Relaxed crystal structures

SrNiCo2O6 (Cmcm), relaxed in r2SCAN+U:
{"group": "Cmcm", "cell": {"a": 8.405, "b": 4.853, "c": 11.592}, "sites": [["Sr", "4c", 0, 0.66, 0.25], ["Ni", "4a", 0, 0, 0], ["Co", "8e", 0.3326, 0, 0], ["O", "8f", 0, 0.3287, 0.0844], ["O", "16h", 0.1642, 0.8355, 0.0852]]}

CsNi2CoO6 (Cmcm), relaxed in r2SCAN+U:
{"group": "Cmcm", "cell": {"a": 8.368, "b": 4.829, "c": 14.14}, "sites": [["Cs", "4c", 0, 0.6783, 0.25], ["Co", "4a", 0, 0, 0], ["Ni", "8e", 0.3332, 0, 0], ["O", "8f", 0, 0.3372, 0.068], ["O", "16h", 0.1693, 0.8315, 0.0681]]}

RbNi2CoO6 (C2/m), relaxed in r2SCAN+U:
{"group": "C2/m", "cell": {"a": 4.825, "b": 8.359, "c": 6.907, "beta": 104.19}, "sites": [["Rb", "2d", 0, 0.5, 0.5], ["Co", "2a", 0, 0, 0], ["Ni", "4g", 0, 0.3332, 0], ["O", "4i", 0.7129, 0, 0.1437], ["O", "8j", 0.2192, 0.1691, 0.1439]]}

RbKNi4Co2O12 (C2/m), relaxed in r2SCAN+U:
{"group": "C2/m", "cell": {"a": 4.823, "b": 8.354, "c": 13.497, "beta": 104.43}, "sites": [["K", "2b", 0, 0.5, 0], ["Rb", "2d", 0, 0.5, 0.5], ["Co", "4i", 0.9974, 0, 0.2438], ["Ni", "8j", 0.9973, 0.3331, 0.2438], ["O", "4i", 0.7111, 0, 0.3174], ["O", "4i", 0.2839, 0, 0.1701], ["O", "8j", 0.2175, 0.1691, 0.3176], ["O", "8j", 0.7769, 0.1689, 0.17]]}

RbNi2GaO6 (C2/m), relaxed in r2SCAN+U:
{"group": "C2/m", "cell": {"a": 4.907, "b": 8.472, "c": 6.941, "beta": 103.62}, "sites": [["Rb", "2d", 0, 0.5, 0.5], ["Ga", "2a", 0, 0, 0], ["Ni", "4g", 0, 0.3331, 0], ["O", "4i", 0.6996, 0, 0.1445], ["O", "8j", 0.2232, 0.1744, 0.1454]]}

KNi2CoO6 (C2/c), relaxed in r2SCAN+U:
{"group": "C2/c", "cell": {"a": 8.349, "b": 4.82, "c": 13.866, "beta": 113.17}, "sites": [["K", "4e", 0, 0.1637, 0.25], ["Co", "4a", 0, 0, 0], ["Ni", "8f", 0.3335, 0.0004, 0], ["O", "8f", 0.0495, 0.3378, 0.0757], ["O", "8f", 0.2184, 0.831, 0.0756], ["O", "8f", 0.8806, 0.8311, 0.0757]]}

KNi2CoO6 (P1), relaxed in r2SCAN+U:
{"group": "P1", "cell": {"a": 5.582, "b": 9.146, "c": 9.606, "alpha": 95.21, "beta": 90.44, "gamma": 90.46}, "sites": [["K", "1a", 0, 0, 0], ["K", "1a", 0.0004, 0.6629, 0.7047], ["K", "1a", 0.6917, 0.0105, 0.6677], ["K", "1a", 0.694, 0.6532, 0.0367], ["Ni", "1a", 0.2132, 0.3383, 0.5863], ["Ni", "1a", 0.2137, 0.8313, 0.3521], ["Ni", "1a", 0.2171, 0.3249, 0.1181], ["Ni", "1a", 0.465, 0.3313, 0.852], ["Ni", "1a", 0.7112, 0.342, 0.5875], ["Ni", "1a", 0.7145, 0.8315, 0.352], ["Ni", "1a", 0.7158, 0.3208, 0.1164], ["Ni", "1a", 0.9661, 0.3317, 0.8521], ["Co", "1a", 0.4579, 0.5647, 0.3817], ["Co", "1a", 0.4704, 0.0984, 0.322], ["Co", "1a", 0.9583, 0.5644, 0.3778], ["Co", "1a", 0.9711, 0.098, 0.3267], ["O", "1a", 0.2098, 0.6806, 0.4685], ["O", "1a", 0.2149, 0.1919, 0.4154], ["O", "1a", 0.2154, 0.2155, 0.9089], ["O", "1a", 0.2173, 0.4478, 0.7955], ["O", "1a", 0.2169, 0.9818, 0.2357], ["O", "1a", 0.2181, 0.4709, 0.2888], ["O", "1a", 0.4597, 0.2415, 0.6708], ["O", "1a", 0.4607, 0.7243, 0.2639], ["O", "1a", 0.4625, 0.2066, 0.1744], ["O", "1a", 0.4636, 0.4566, 0.5303], ["O", "1a", 0.4656, 0.9384, 0.4395], ["O", "1a", 0.4681, 0.4207, 0.0334], ["O", "1a", 0.7107, 0.1907, 0.4172], ["O", "1a", 0.7126, 0.6818, 0.4703], ["O", "1a", 0.7143, 0.472, 0.2871], ["O", "1a", 0.7159, 0.2123, 0.9078], ["O", "1a", 0.7173, 0.4505, 0.7961], ["O", "1a", 0.7203, 0.9814, 0.2337], ["O", "1a", 0.9605, 0.24, 0.6704], ["O", "1a", 0.9618, 0.7249, 0.262], ["O", "1a", 0.9651, 0.2116, 0.1798], ["O", "1a", 0.9658, 0.4511, 0.5238], ["O", "1a", 0.9667, 0.9379, 0.4428], ["O", "1a", 0.9678, 0.4236, 0.0337]]}
